Orthorhombic Na2GeCl4 from first principles

This crystal was modelled from Na2SnBr4 (Cmmm; itself a constructed crystal) by replacing Sn by Ge, then replacing Br by Cl.

Structure relaxed by HSE06 in our DFT code. Also run on that structure: RPA@r2SCAN (VASP). Relaxed separately: r2SCAN (our DFT code).

Computing times, on virtual CPUs of a shared AMD EPYC server
Method | k-points | One run
HSE06 (our DFT code) | 4×4×7 | 51 s on 2 CPUs
r2SCAN (our DFT code) | 4×4×7 | 30 s on 1 CPU
revTPSS (VASP) | 4×4×7 | not given
TM (VASP) | 4×4×7 | not given
HISS (our DFT code) | 3×3×4 | 46 s on 1 CPU
RPA@r2SCAN (VASP) | n/a | not given
One run is the wall time to compute the 7-atom cell from scratch, at fixed geometry with those k-points, plus any analysis of its bands, orbitals and charges, which differs between methods. Semilocal runs correct the energies, forces and stresses of HISS (our DFT code) for a coarse k-mesh, and a single run's time leaves them out. The RPA's time for a cell covers about twenty starts of its program, on the primitive cell and several k-meshes, which count as one run.

A machine-learned potential finds that this structure, once disturbed, distorts and gains at least 5 meV per atom. The RPA's numerical error is about 5 meV per atom in a crystal with a clear gap and 15 in one without, or at times three times that, so it doesn't resolve smaller differences.

Band gap (eV): HSE06 gives 4.01, r2SCAN gives 3.43
Formation energy (eV/atom): HSE06 gives −1.443, r2SCAN gives −1.556, RPA@r2SCAN gives −1.528
Volume per atom (Å³): HSE06 gives 26.06, r2SCAN gives 25.23
Harmonic-mean hole mass (m_e): r2SCAN gives 2.15

In HSE06 the gap is indirect. Local-orbital LDA in the program SIESTA disagrees on the volume per atom, giving 22.76 Å³. LDA in the program GPAW disagrees on the volume per atom, giving 23.05 Å³.

At 0 K, HSE06 finds it unstable, with imaginary vibration at the zone centre (down to 98i cm⁻¹), though LDA in the program GPAW finds no imaginary vibration at the zone centre.

data_Na2GeCl4
_symmetry_space_group_name_H-M 'Cmmm'
_symmetry_Int_Tables_number 65
_cell_length_a 8.069
_cell_length_b 11.416
_cell_length_c 3.96
_cell_angle_alpha 90
_cell_angle_beta 90
_cell_angle_gamma 90
loop_
_atom_site_label
_atom_site_fract_x
_atom_site_fract_y
_atom_site_fract_z
Na1 0.25 0.25 0
Cl1 0.2737 0 0
Cl2 0 0.2659 0.5
Ge1 0 0.5 0.5